Relaxed structures: amorphous SiO2/HfO2 with an oxide layer of 75% Cs and 25% B

Each slab has the added oxide between SiO2 below and HfO2 above. Learned potentials melted, quenched and relaxed it. DFT then relaxed only its middle, for up to 12 steps.

A slab (B2Cs6Hf24O102Si24), relaxed in r2SCAN:
158
Lattice="10.5 0 0 0 10.5 0 0 0 30" pbc="T T F"
O 8.34 2.939 5.115
O 9.342 5.638 5.354
O 2.795 9.296 5.545
O 4.373 0.968 5.703
O 0.444 3.66 5.713
O 0.24 7.899 5.678
Si 9.357 4.074 5.801
O 2.63 5.498 5.819
O 7.881 7.636 6.075
O 5.598 9.187 6.125
O 5.832 3.13 6.243
Si 9.432 7.019 6.222
O 2.979 3.093 6.32
Si 4.148 9.952 6.25
Si 1.805 4.212 6.445
O 5.072 6.774 6.412
Si 1.552 8.604 6.418
Si 7.42 2.819 6.523
Si 4.413 2.364 6.551
Si 6.339 7.835 6.689
Si 3.541 6.37 6.867
O 8.438 3.956 7.199
O 2.469 7.542 7.282
O 0.802 9.751 7.281
O 7.462 1.465 7.456
O 9.897 6.681 7.762
O 3.784 10.035 7.843
O 1.189 4.68 7.901
O 4.423 2.023 8.139
O 3.766 5.393 8.142
O 6.7 7.83 8.267
Si 0.62 0.262 8.521
O 9.77 1.144 8.507
O 1.883 1.278 8.521
Si 3.447 0.871 8.704
Si 0.252 5.694 8.762
Si 8.202 1.289 8.911
O 0.96 6.903 9.532
O 7.885 2.675 9.706
O 9.8 4.826 9.7
Si 3.999 5.416 9.807
Si 6.582 7.3 9.838
O 5.431 6.163 9.95
O 0.757 9.873 9.859
O 7.997 0.108 10.029
O 3.801 0.496 10.204
O 4.14 3.913 10.4
O 8.022 6.698 10.427
O 2.83 6.051 10.848
O 6.093 8.485 10.816
Si 9.106 5.591 10.959
Si 1.375 6.793 11.068
Si 7.737 2.959 11.301
Si 0.877 9.708 11.451
Si 8.438 0.182 11.634
O 6.196 2.853 11.685
Si 3.559 0.548 11.787
O 8.374 4.389 11.759
O 10.491 6.105 11.756
O 1.467 8.231 11.779
Si 4.672 3.37 11.865
O 8.599 1.766 12.013
O 9.872 9.987 11.995
O 1.975 0.227 12.093
O 3.763 2.071 12.264
Si 5.943 9.101 12.323
O 4.593 10.011 12.431
O 7.269 10.034 12.505
Cs 1.017 3.282 12.782
O 4.514 4.518 12.95
O 5.907 8.026 13.472
B 5.321 4.422 14.18
O 6.008 5.623 14.392
Si 5.615 7.137 14.833
O 5.414 3.326 14.859
O 0.046 2.911 15.291
O 4.153 7.268 15.476
B 9.671 2.192 15.851
O 6.539 7.618 16.102
O 8.86 1.443 16.437
Cs 7.417 4.63 16.784
Cs 1.726 5.092 16.81
Cs 1.643 0.505 17.017
Cs 6.032 1.077 17.009
Hf 4.961 7.545 17.458
O 3.793 9.098 17.734
O 9.937 5.969 17.935
O 4.412 5.773 17.954
Cs 9.113 8.923 18.076
O 0.045 0.637 19.394
O 7.75 0.796 19.444
O 7.872 6.853 19.446
O 0.022 3.632 19.525
O 2.67 0.438 19.631
O 5.187 3.581 19.593
O 7.962 3.762 19.561
Hf 9.298 5.393 19.609
O 5.42 7.941 19.562
O 2.704 3.695 19.661
O 2.761 7.218 19.67
Hf 3.764 9.151 19.767
Hf 3.933 5.336 19.874
O 5.12 0.169 20.014
Hf 9.287 2.065 19.976
Hf 4.035 2.006 20.264
O 0.346 8.918 20.937
O 0.261 5.725 20.997
Hf 6.831 7.195 21.025
Hf 1.167 0.275 21.052
Hf 6.791 0.43 21.12
Hf 1.288 3.792 21.145
Hf 6.636 3.829 21.121
O 5.471 5.609 21.115
Hf 1.462 7.332 21.224
O 0.153 2.036 21.525
O 7.53 9.066 21.535
O 5.494 2.099 21.593
O 8.011 2.096 21.644
O 2.721 5.454 21.632
O 7.97 5.493 21.64
O 2.851 9.058 21.619
O 2.671 2.09 21.68
O 1.528 0.304 23.294
O 6.779 0.303 23.284
O 1.528 3.802 23.293
O 6.78 3.802 23.283
O 1.53 7.301 23.295
O 6.781 7.302 23.283
O 4.054 0.298 23.489
O 9.306 0.297 23.485
O 4.054 3.798 23.489
O 9.307 3.799 23.484
O 4.055 7.297 23.487
O 9.308 7.299 23.482
Hf 2.941 2.048 23.781
Hf 8.193 2.048 23.769
Hf 2.941 5.547 23.78
Hf 8.193 5.548 23.768
Hf 2.943 9.047 23.779
Hf 8.194 9.048 23.768
Hf 0.276 0.297 24.876
Hf 5.53 0.297 24.871
Hf 0.276 3.797 24.876
Hf 5.53 3.797 24.87
Hf 0.276 7.297 24.876
Hf 5.53 7.297 24.87
O 6.823 2.05 25.241
O 6.823 5.55 25.239
O 6.822 9.049 25.238
O 4.384 2.047 25.302
O 9.63 2.048 25.297
O 1.571 2.051 25.253
O 1.571 5.548 25.252
O 4.383 5.548 25.301
O 9.629 5.549 25.298
O 4.383 9.047 25.301
O 9.629 9.047 25.298
O 1.571 9.05 25.25

A slab (B2Cs6Hf24O102Si24), relaxed in r2SCAN:
158
Lattice="10.5 0 0 0 10.5 0 0 0 30" pbc="T T F"
O 6.88 1.986 5.264
O 9.453 3.037 5.254
O 0.9 5.006 5.358
O 8.8 5.603 5.479
O 7.811 8.13 5.5
O 8.746 0.333 5.637
O 3.539 5.602 5.656
Si 8.409 1.913 5.84
O 6.226 5.941 5.758
O 4.389 0.881 5.917
Si 9.922 4.499 5.874
O 1.839 7.519 5.868
O 4.967 3.49 5.963
Si 2.026 5.938 6.121
Si 7.684 6.596 6.101
Si 5.539 1.998 6.187
O 10.185 8.838 6.187
Si 8.664 9.329 6.248
O 2.057 10.131 6.169
Si 4.941 5.082 6.274
Si 1.22 8.806 6.611
Si 3.386 0.126 6.958
O 8.416 2.32 7.411
O 10.035 4.465 7.503
O 3.985 9.291 7.644
O 5.978 1.661 7.733
O 1.813 5.718 7.722
O 7.998 6.759 7.715
O 8.048 9.364 7.768
O 4.933 5.23 7.878
O 3.024 1.074 8.202
O 1.264 8.725 8.233
O 1.68 3.224 8.3
Si 0.859 4.606 8.417
O 5.887 7.891 8.427
Si 7.259 2.281 8.527
Si 7.469 8.053 8.567
Si 4.512 8.521 8.945
Si 2.736 2.336 9.146
O 6.716 3.687 9.166
Si 5.194 4.304 9.174
O 4.14 3.115 9.293
O 3.573 7.292 9.395
O 10.012 10.045 9.622
O 7.902 1.379 9.696
Si 0.729 8.973 9.703
O 0.355 4.946 9.914
O 0.32 7.508 10.237
O 7.78 8.166 10.171
O 4.777 9.421 10.278
Si 9.146 0.645 10.453
O 4.958 5.249 10.468
O 2.188 1.999 10.602
Si 3.838 6.393 10.715
O 1.888 9.523 10.679
Si 0.808 6.125 10.934
O 10.118 1.766 11.037
O 2.394 5.873 11.168
O 8.408 10.337 11.639
Si 7.816 8.836 11.682
Si 1.077 2.055 11.827
Si 4.778 8.894 11.83
O 4.456 7.302 11.891
O 6.318 9.001 12.345
Si 1.952 9.72 12.3
Cs 8.611 3.963 12.406
O 0.077 6.161 12.36
O 8.78 7.99 12.649
O 1.409 0.677 12.688
O 0.917 3.352 12.659
O 3.565 9.599 12.658
O 0.983 8.589 12.961
Si 10.248 7.508 13.288
Cs 2.723 5.715 14.582
O 10.144 7.12 14.787
Cs 7.159 7.37 15.595
O 3.358 3.012 15.683
O 4.492 7.387 16.109
B 2.512 2.708 16.537
Cs 4.77 0.257 16.635
Cs 9.981 4.794 16.732
Cs 10.408 9.51 16.753
O 7.484 9.466 17.287
O 1.612 2.34 17.366
O 2.215 6.091 17.645
Hf 3.931 7.18 17.89
O 2.94 8.936 18.202
O 5.069 5.338 18.611
O 5.292 2.996 18.794
B 4.509 4.092 18.916
O 8.283 7.404 19.196
O 5.671 7.812 19.174
Hf 7.269 9.394 19.157
O 5.834 0.411 19.324
O 0.589 0.57 19.341
O 8.345 0.799 19.267
O 3.142 3.981 19.341
O 0.388 4.107 19.349
O 7.877 4.133 19.357
Hf 1.683 2.384 19.548
Hf 1.695 5.791 19.549
O 0.679 7.69 19.465
Hf 6.993 5.947 19.713
Hf 6.99 2.258 19.753
Hf 1.925 9.501 19.822
O 3.047 1.017 19.943
O 3.258 6.779 20.125
O 8.65 9.344 20.817
Hf 9.675 0.611 20.892
Hf 9.712 7.61 20.896
Hf 4.702 0.487 20.98
Hf 9.587 4.139 20.986
O 8.559 5.869 21.146
Hf 4.723 7.721 21.053
O 3.402 9.31 21.129
O 8.592 2.386 21.18
O 0.696 2.38 21.316
O 5.883 2.127 21.391
O 0.605 5.814 21.362
O 5.927 6.085 21.359
O 0.584 9.395 21.429
O 5.946 9.356 21.425
O 4.699 0.609 23.075
O 9.948 0.607 23.071
O 4.698 4.107 23.076
O 9.947 4.102 23.067
O 4.698 7.607 23.074
O 9.946 7.605 23.067
O 1.979 0.606 23.266
O 7.229 0.611 23.27
O 1.978 4.108 23.263
O 7.227 4.109 23.269
O 1.977 7.606 23.267
O 7.227 7.61 23.274
Hf 0.863 2.356 23.548
Hf 0.865 5.855 23.549
Hf 6.113 2.36 23.558
Hf 6.115 5.859 23.559
Hf 0.865 9.356 23.551
Hf 6.116 9.361 23.557
Hf 3.451 0.606 24.658
Hf 8.702 0.609 24.658
Hf 3.449 4.106 24.658
Hf 8.703 4.107 24.656
Hf 3.452 7.606 24.659
Hf 8.705 7.607 24.659
O 4.749 2.357 25.035
O 10.001 2.357 25.027
O 4.749 5.858 25.034
O 10.001 5.855 25.024
O 4.749 9.356 25.031
O 10.001 9.352 25.027
O 2.306 2.359 25.074
O 7.558 2.36 25.083
O 2.306 5.856 25.08
O 7.56 5.858 25.085
O 2.307 9.357 25.081
O 7.559 9.363 25.085

A slab (B2Cs6Hf24O102Si24), relaxed in r2SCAN:
158
Lattice="10.5 0 0 0 10.5 0 0 0 31" pbc="T T F"
O 8.882 0.385 5.487
O 0.942 1.291 5.58
O 3.593 0.827 5.714
O 0.524 9.231 5.709
O 6.196 0.616 5.799
O 0.556 6.672 5.941
Si 10.387 0.167 6.067
O 2.601 3.229 6.222
Si 7.65 1.052 6.332
Si 2.325 1.642 6.323
O 7.774 2.646 6.28
O 9.667 4.363 6.438
O 2.803 8.039 6.446
O 5.389 7.23 6.629
Si 1.197 8.036 6.562
Si 4.857 0.524 6.697
O 7.023 5.058 6.703
O 4.294 5.002 7.034
Si 0.125 5.529 7.008
Si 8.195 3.984 7.059
Si 5.708 5.776 7.29
Si 4.173 8.086 7.306
Si 2.924 4.26 7.437
O 4.696 9.592 7.399
O 10.269 0.291 7.677
O 1.544 5.079 7.668
O 7.701 0.554 7.884
O 2.305 1.253 7.926
O 4.858 1.587 7.955
O 9.619 6.216 8.101
O 0.794 8.129 8.159
O 8.791 8.791 8.581
Si 8.999 10.402 8.587
O 8.339 3.732 8.655
Si 3.509 1.893 8.833
O 3.242 3.494 8.842
O 3.883 7.493 8.8
Si 9.894 7.629 8.838
O 5.988 5.991 8.878
Si 5.117 7.029 9.827
O 6.07 8.386 10.047
O 9.218 0.49 10.058
Si 8.516 3.724 10.248
O 3.477 1.347 10.329
O 9.913 7.277 10.43
O 10.024 3.308 10.736
O 7.572 2.493 10.824
O 8.184 5.207 10.859
Si 8.25 1.052 11.238
O 4.676 6.382 11.164
Cs 2.202 5.3 11.397
Si 8.856 6.566 11.482
Si 6.62 8.815 11.496
O 7.248 10.341 11.572
Si 3.008 1.558 11.907
O 1.33 1.671 11.88
O 7.786 7.716 11.916
Si 10.492 2.526 12.126
O 3.304 0.054 12.544
O 9.285 1.432 12.451
O 3.619 2.784 12.639
O 5.433 8.848 12.564
O 9.75 6.151 12.756
Cs 5.73 4.583 13.096
O 0.109 3.676 13.246
Cs 0.433 9.336 13.24
Si 4.238 9.541 13.391
Si 9.83 4.966 13.952
O 3.237 8.394 13.973
O 8.442 4.628 14.574
O 4.96 10.225 14.657
O 0.509 5.593 14.913
O 4.215 6.111 15.082
Si 3.4 7.414 15.312
O 0.437 1.492 15.461
B 0.636 6.656 15.788
O 1.853 7.3 15.847
Cs 2.775 3.6 15.971
B 0.298 0.483 16.166
Cs 7.063 6.655 16.315
Si 4.714 9.983 16.257
Cs 7.918 2.296 16.361
O 4.068 8.427 16.501
O 10.134 7.138 16.551
O 3.535 0.49 16.67
O 0.002 9.896 16.756
O 6.199 9.961 16.902
Hf 0.025 8.363 18.146
O 4.677 2.271 18.459
Hf 3.203 0.964 18.632
O 4.139 6.125 18.589
O 8.373 8.381 18.572
O 1.789 2.371 18.808
O 1.529 7.111 18.778
O 1.87 9.61 18.832
Hf 3.589 8.037 18.854
Hf 6.602 9.595 18.898
O 7.021 4.412 19.046
O 4.561 9.917 18.989
O 7.324 1.054 19.16
O 5.721 7.844 19.401
O 9.767 6.33 19.74
Hf 6.016 2.689 19.785
O 9.747 2.757 19.778
Hf 5.668 5.831 19.808
O 9.962 9.725 19.862
Hf 8.822 4.518 20.529
Hf 8.918 1.034 20.584
Hf 1.272 2.813 20.636
O 2.879 0.829 20.725
O 2.563 4.578 20.705
Hf 1.282 6.263 20.657
Hf 8.856 7.964 20.655
O 5.091 4.213 20.801
O 2.969 7.974 20.769
O 7.454 6.279 20.939
O 7.465 9.612 20.898
Hf 1.364 9.788 20.856
O 7.682 2.772 21.104
O 0.207 4.551 21.233
O 0.379 1.042 21.337
O 0.349 7.977 21.377
O 5.274 1.997 21.572
O 4.934 6.343 21.908
O 4.913 9.659 22.119
Hf 3.702 4.561 22.389
Hf 3.911 0.875 22.59
O 8.36 0.872 22.57
O 2.576 2.719 22.605
O 8.367 4.57 22.571
O 8.315 7.951 22.627
O 2.436 6.232 22.652
Hf 3.934 7.984 22.687
O 2.429 9.677 22.694
Hf 6.839 2.689 22.965
Hf 6.838 6.192 22.965
Hf 6.839 9.69 22.968
O 5.949 0.94 23.59
O 10.424 2.68 23.621
O 5.95 4.44 23.583
O 10.423 6.186 23.624
O 5.948 7.94 23.591
O 10.423 9.684 23.633
Hf 9.361 0.938 24.337
Hf 9.363 4.438 24.325
Hf 9.361 7.938 24.333
O 3.001 0.936 24.511
O 3.003 4.44 24.509
O 3.005 7.938 24.521
Hf 1.675 2.685 24.558
Hf 1.676 6.186 24.56
Hf 1.676 9.684 24.563
O 8.147 2.688 24.684
O 8.145 6.182 24.68
O 8.144 9.684 24.69
O 0.635 0.938 25.407
O 0.636 4.433 25.397
O 0.634 7.932 25.405

A slab (B2Cs6Hf24O102Si24), relaxed in r2SCAN:
158
Lattice="10.5 0 0 0 10.5 0 0 0 30" pbc="T T F"
O 8.595 2.858 5.192
O 0.786 3.398 5.368
O 10.207 0.818 5.457
O 5.875 2.416 5.514
O 2.65 5.409 5.531
O 3.262 2.797 5.667
O 3.583 8.041 5.74
O 1.741 9.798 5.733
Si 10.053 2.413 5.795
O 4.184 0.282 5.953
Si 7.246 3.088 6.093
Si 2.167 3.931 6.072
Si 4.482 1.883 6.198
O 9.866 8.601 6.151
O 5.073 6.066 6.305
Si 3.532 6.531 6.345
O 7.477 7.368 6.342
Si 3.209 9.513 6.328
Si 0.245 10.005 6.267
O 7.181 4.684 6.376
Si 6.567 6.095 6.879
Si 8.673 8.107 7.175
O 10.048 2.59 7.405
O 7.49 2.323 7.503
O 2.063 4.099 7.706
O 4.572 2.184 7.787
O 2.935 6.519 7.865
O 3.147 9.309 7.93
O 0.291 10.341 7.857
O 8.343 9.506 7.969
Si 8.811 2.454 8.425
O 8.938 7.068 8.444
O 6.499 6.269 8.5
Si 2.335 5.307 8.777
Si 9.527 10.202 8.867
O 0.704 5.633 8.979
O 9.052 1.15 9.305
Si 4.771 1.814 9.347
O 4.764 0.207 9.481
O 8.388 3.606 9.498
Si 3.648 9.531 9.462
Si 7.568 6.767 9.588
Si 10.079 6.366 9.779
O 6.117 2.433 9.942
O 4.387 8.245 10.143
O 9.941 9.342 10.134
O 3.533 2.403 10.184
O 2.988 4.946 10.156
O 7.232 8.17 10.231
O 8.663 5.902 10.422
O 2.382 9.886 10.404
Si 7.212 3.38 10.657
O 0.298 7.179 10.938
O 6.418 4.826 11.013
Si 3.097 3.618 11.155
O 7.829 0.132 11.413
Si 10.207 8.577 11.546
Si 7.462 9.096 11.623
B 5.232 5.142 11.682
Si 4.684 8.05 11.752
O 7.827 2.699 11.949
O 1.733 3.242 11.86
O 4.92 6.452 11.943
O 4.371 4.127 12.057
Si 2.265 9.845 12.052
O 10.171 1.488 12.156
O 8.782 8.372 12.287
O 6.024 8.812 12.312
Si 8.559 1.284 12.506
O 3.463 8.813 12.513
O 0.846 9.168 12.464
O 2.243 0.826 12.636
Si 1.067 2.046 12.902
O 8.143 0.823 13.92
Cs 5.145 1.232 14.125
O 0.99 2.562 14.349
Cs 7.199 8.665 15.479
Cs 3.452 4.618 15.783
O 4.28 9.967 16.277
O 6.378 4.688 16.631
O 5.067 7.181 16.553
O 5.408 2.462 16.729
Cs 9.918 0.659 16.817
B 6.457 3.358 16.977
Cs 9.819 4.771 17.051
O 2.333 6.671 17.375
Hf 3.568 8.329 17.521
O 6.836 10.379 17.511
O 7.58 2.902 17.635
Hf 4.983 0.632 17.692
O 1.982 9.598 17.744
Hf 6.063 6.268 18.025
O 7.353 7.678 18.562
O 4.763 9.356 18.891
O 4.52 6.843 19.088
O 3.417 1.262 19.176
O 3.576 4.343 19.184
O 0.813 1.348 19.278
O 0.995 4.654 19.327
Hf 2.439 6.033 19.272
O 6.363 4.686 19.431
Hf 7.019 9.597 19.384
O 6.054 1.151 19.521
Hf 7.193 2.848 19.66
Hf 2.055 10.1 19.687
O 2.489 8.075 19.785
Hf 2.04 2.948 19.882
O 8.68 10.471 19.892
O 8.918 2.815 20.387
Cs 8.92 6.187 20.843
Hf 10.032 1.162 20.909
Hf 4.777 4.718 20.938
Hf 4.61 1.151 20.997
Hf 4.348 8.03 20.964
O 3.543 2.862 21.246
O 3.262 6.132 21.216
O 6.052 9.588 21.237
O 3.482 9.981 21.199
O 0.745 10.038 21.253
O 6.052 2.905 21.386
O 5.846 6.451 21.416
O 0.893 2.686 21.452
O 4.829 1.091 23.049
O 10.079 1.097 23.043
O 4.825 4.595 23.047
O 10.074 4.597 23.044
O 4.828 8.095 23.05
O 10.077 8.088 23.047
O 2.105 1.09 23.245
O 7.356 1.091 23.236
O 2.103 4.591 23.25
O 7.352 4.591 23.237
O 2.104 8.085 23.248
O 7.354 8.092 23.238
Hf 0.99 2.84 23.531
Hf 6.239 2.84 23.528
Hf 0.988 6.338 23.537
Hf 6.238 6.341 23.527
Hf 0.992 9.838 23.53
Hf 6.238 9.842 23.531
Hf 3.576 1.089 24.634
Hf 8.826 1.091 24.626
Hf 3.577 4.589 24.636
Hf 8.823 4.59 24.628
Hf 3.576 8.088 24.637
Hf 8.823 8.09 24.629
O 4.869 2.84 25.001
O 10.117 2.843 24.999
O 4.872 6.341 25.003
O 10.117 6.34 25.008
O 4.869 9.843 25.006
O 10.117 9.844 24.997
O 2.427 2.839 25.061
O 7.675 2.841 25.054
O 2.429 6.338 25.067
O 7.676 6.341 25.052
O 2.427 9.837 25.06
O 7.677 9.841 25.055

A slab (B2Cs6Hf24O102Si24), relaxed in r2SCAN:
158
Lattice="10.5 0 0 0 10.5 0 0 0 30" pbc="T T F"
O 2.804 2.815 5.274
O 8.186 3.61 5.256
O 5.684 2.677 5.422
O 4.209 0.537 5.485
O 9.304 6.249 5.512
O 7.726 0.898 5.639
O 0.268 4.088 5.595
O 0.856 7.983 5.697
Si 4.201 2.12 5.847
Si 7.235 2.443 5.93
Si 9.264 4.665 5.929
O 8.827 8.846 5.938
O 6.186 9.282 5.918
O 3.549 8.567 6.005
Si 1.425 3.113 6.166
Si 9.853 7.605 6.248
Si 4.667 9.713 6.306
Si 7.643 9.903 6.331
O 0.707 1.694 6.56
Si 2.077 8.446 6.681
O 1.689 9.894 7.285
O 4.124 2.274 7.453
O 8.797 4.752 7.483
O 7.365 2.613 7.552
O 1.978 3.761 7.551
Si 0.971 0.713 7.843
O 2.145 7.383 7.913
O 10.065 7.369 7.875
O 4.688 10.034 7.894
O 7.71 10.076 7.942
Si 2.926 2.761 8.42
Si 7.881 3.848 8.47
O 10.11 0.345 8.605
O 5.077 7.459 8.674
O 1.993 1.491 8.85
O 6.659 4.996 8.786
Si 0.854 7.152 8.878
O 7.584 7.494 8.984
Si 4.814 9.005 9.154
Si 6.307 6.515 9.292
Si 7.632 9.096 9.255
O 3.407 3.547 9.742
O 0.333 5.862 9.733
O 8.44 3.348 9.902
O 0.942 8.329 9.948
O 6.179 9.451 9.975
O 3.532 9.34 10.108
O 2.935 6.316 10.249
Si 10.072 10.461 10.188
O 8.887 9.344 10.252
Si 3.101 4.858 10.752
Si 2.066 9.123 10.761
O 1.096 10.457 10.838
O 5.989 6.49 10.887
O 9.46 1.135 11.106
Si 0.452 5.498 11.314
Si 8.346 3.775 11.492
O 1.661 4.405 11.512
O 6.848 4.237 11.764
O 9.531 4.834 11.757
O 4.283 4.644 11.889
Si 5.745 5.391 12.093
O 0.575 6.746 12.335
O 2.336 8.72 12.292
Cs 2.8 1.835 12.369
Si 9.284 1.27 12.696
O 8.522 2.684 12.73
Cs 5.391 8.77 13.082
Si 1.35 7.815 13.293
O 8.556 0.039 13.534
O 5.915 6.038 13.515
O 0.166 1.092 13.586
O 0.154 8.864 13.771
Si 10.018 10.222 14.403
O 2.22 7.267 14.459
Cs 8.431 6.653 15.039
Cs 3.778 5.276 15.478
O 9.938 10.306 15.952
Cs 7.938 1.994 16.117
Cs 2.465 9.457 16.269
O 5.33 7.408 16.919
O 5.4 9.904 16.949
O 10.391 3.882 16.96
O 0.034 6.369 17.006
B 0.371 5.094 17.33
B 5.734 8.639 17.322
O 1.196 5.026 18.511
O 6.412 8.605 18.584
O 1.065 1.536 18.702
O 6.331 1.75 18.695
O 6.347 5.037 18.713
O 3.862 5.086 18.747
O 1.088 8.713 18.708
O 9.068 1.585 18.76
O 3.846 1.675 18.775
O 9.088 8.652 18.785
O 3.891 8.65 18.891
Hf 5.108 0.004 19.022
Hf 10.355 3.262 19.018
O 9.187 5.144 18.981
Hf 5.115 6.779 19.017
Hf 10.33 6.996 19.007
Hf 10.375 10.373 19.132
Hf 5.154 3.39 19.226
Hf 2.457 5.122 20.245
Hf 2.436 1.61 20.267
Hf 7.709 1.641 20.287
Hf 7.726 5.134 20.298
Hf 2.466 8.627 20.284
Hf 7.718 8.62 20.281
O 1.313 6.835 20.403
O 6.552 6.896 20.448
O 6.561 10.374 20.433
O 1.314 3.389 20.454
O 6.553 3.379 20.646
O 1.292 10.372 20.585
O 9.077 3.301 20.719
O 3.829 6.82 20.708
O 9.066 6.957 20.747
O 3.825 10.433 20.712
O 9.086 10.381 20.738
O 3.825 3.39 20.758
O 2.676 1.624 22.407
O 7.927 1.632 22.41
O 2.681 5.13 22.405
O 7.929 5.128 22.411
O 2.68 8.635 22.41
O 7.931 8.628 22.41
O 5.205 1.627 22.603
O 10.455 1.629 22.606
O 5.207 5.13 22.607
O 10.457 5.127 22.6
O 5.209 8.629 22.601
O 10.457 8.628 22.608
Hf 4.094 3.378 22.89
Hf 9.341 3.378 22.894
Hf 4.095 6.88 22.892
Hf 9.343 6.877 22.894
Hf 4.09 10.377 22.894
Hf 9.343 10.378 22.894
Hf 1.428 1.627 23.993
Hf 6.676 1.627 23.994
Hf 1.429 5.126 23.989
Hf 6.68 5.128 23.997
Hf 1.429 8.628 23.995
Hf 6.678 8.628 23.994
O 0.282 3.381 24.419
O 2.723 3.377 24.36
O 5.531 3.378 24.418
O 7.972 3.38 24.369
O 0.282 6.875 24.42
O 2.723 6.88 24.361
O 5.532 6.882 24.422
O 7.973 6.878 24.367
O 0.28 10.379 24.421
O 2.722 10.38 24.369
O 5.529 10.377 24.42
O 7.97 10.38 24.365

A slab (B2Cs6Hf24O102Si24), relaxed in r2SCAN:
158
Lattice="10.5 0 0 0 10.5 0 0 0 30" pbc="T T F"
O 7.322 1.73 5.271
O 6.641 9.567 5.351
O 9.236 10.458 5.38
O 7.495 7.1 5.537
O 0.609 8.67 5.496
O 7.77 4.581 5.589
O 1.306 0.767 5.739
Si 7.697 0.242 5.823
O 10.034 6.24 5.802
O 4.83 7.526 5.939
O 2.22 6.694 5.996
Si 0.179 10.134 6.034
Si 6.352 8.117 6.083
O 3.028 2.708 6.21
Si 7.357 3.101 6.178
Si 8.454 5.959 6.179
O 4.219 4.967 6.299
Si 0.727 7.261 6.297
Si 3.73 6.478 6.563
O 5.844 3.1 6.795
Si 1.938 1.7 6.912
Si 4.263 3.494 6.966
O 8.655 2.882 7.106
O 7.672 0.173 7.457
O 0.671 2.4 7.712
O 6.643 8.289 7.666
O 0.143 10.117 7.665
O 8.443 6.073 7.812
O 0.541 7.594 7.897
O 2.887 0.908 7.998
O 3.634 6.554 8.161
Si 9.725 2.888 8.294
Si 7.491 9.409 8.466
O 3.903 3.24 8.558
Si 0.024 8.908 8.745
O 10.012 4.357 8.928
O 8.911 8.825 9.012
Si 3.555 1.766 9.242
Si 9.175 5.732 9.216
O 9.268 1.846 9.399
Si 3.616 6.564 9.8
O 6.633 9.767 9.791
O 5.016 1.291 9.855
O 0.884 9.265 9.999
O 10.276 6.597 10.055
O 2.241 5.726 10.288
O 7.945 5.857 10.295
O 3.289 8.159 10.263
O 2.471 1.789 10.455
O 4.833 6.002 10.588
Si 6.19 0.506 10.704
Si 9.161 1.744 10.992
Si 2.01 8.772 11.022
O 7.569 1.306 11.123
Si 0.943 6.188 11.118
O 10.498 0.94 11.494
O 9.221 3.159 11.719
Si 1.655 1.137 11.757
Si 8.011 6.482 11.79
Cs 5.263 3.652 11.871
O 1.4 7.551 11.929
O 2.275 10.08 11.93
O 5.511 0.224 12.163
O 0.391 5.117 12.196
O 9.082 7.644 12.326
O 6.766 7.372 12.401
Si 9.61 4.273 12.841
O 8.239 5.211 12.775
O 1.947 1.903 13.092
O 7.819 9.923 13.092
Si 7.889 8.303 13.273
Cs 4.181 7.165 13.352
Si 6.345 0.034 13.606
O 9.851 3.79 14.306
O 6.494 1.416 14.434
O 5.7 9.35 14.531
O 7.867 7.915 14.813
Cs 2.108 4.132 14.852
Cs 9.768 1.006 14.951
Cs 2.839 10.405 14.999
Cs 7.323 5.058 15.564
O 5.061 7.21 16.311
Hf 6.658 8.614 16.323
Hf 6.318 1.473 16.508
O 4.628 2.755 16.499
O 7.516 10.372 16.642
O 4.948 10.374 16.805
O 7.901 2.689 17.177
O 3.357 5.088 17.357
O 8.094 7.484 17.389
Hf 4.337 6.686 18.016
O 0.318 1.94 18.222
Hf 4.181 3.531 18.242
O 0.713 8.106 18.258
O 3.114 8.53 18.304
O 5.613 5.05 18.425
Hf 9.265 3.101 18.546
O 10.074 5.074 18.474
O 5.765 8.476 18.466
O 5.526 1.623 18.569
B 1.966 7.796 18.642
Hf 9.47 7.168 18.726
Hf 4.432 10.172 18.651
O 2.905 0.752 19.235
O 2.341 6.569 19.201
O 8.457 1.049 19.501
O 2.456 3.502 19.49
O 8.657 9.169 19.621
B 9.217 10.426 19.802
Hf 1.341 1.716 19.9
O 7.804 3.52 19.919
Hf 1.08 5.091 20.015
O 7.869 6.643 19.983
Hf 6.783 8.37 20.14
Hf 6.66 1.789 20.151
Hf 6.58 5.115 20.165
O 10.434 0.102 20.41
O 5.68 10.291 20.428
O 0.019 3.329 20.515
O 5.308 3.376 20.526
O 5.336 6.829 20.507
O 10.467 6.661 20.557
O 1.248 1.581 22.196
O 6.497 1.582 22.186
O 1.246 5.08 22.193
O 6.495 5.084 22.186
O 1.248 8.585 22.192
O 6.496 8.581 22.184
O 3.969 1.585 22.379
O 9.222 1.582 22.386
O 3.965 5.082 22.378
O 9.22 5.084 22.386
O 3.97 8.583 22.386
O 9.218 8.585 22.381
Hf 5.085 3.334 22.665
Hf 10.337 3.333 22.678
Hf 5.083 6.832 22.668
Hf 10.333 6.836 22.671
Hf 5.086 10.334 22.666
Hf 10.337 10.333 22.677
Hf 2.504 1.582 23.777
Hf 7.749 1.581 23.772
Hf 2.499 5.081 23.776
Hf 7.746 5.082 23.772
Hf 2.499 8.582 23.776
Hf 7.746 8.582 23.771
O 6.453 3.335 24.139
O 1.201 6.837 24.144
O 6.449 6.833 24.143
O 6.454 10.334 24.14
O 1.205 3.334 24.154
O 3.649 3.333 24.195
O 8.894 3.332 24.199
O 3.644 6.829 24.196
O 8.892 6.835 24.195
O 1.207 10.332 24.151
O 3.65 10.336 24.195
O 8.895 10.33 24.199
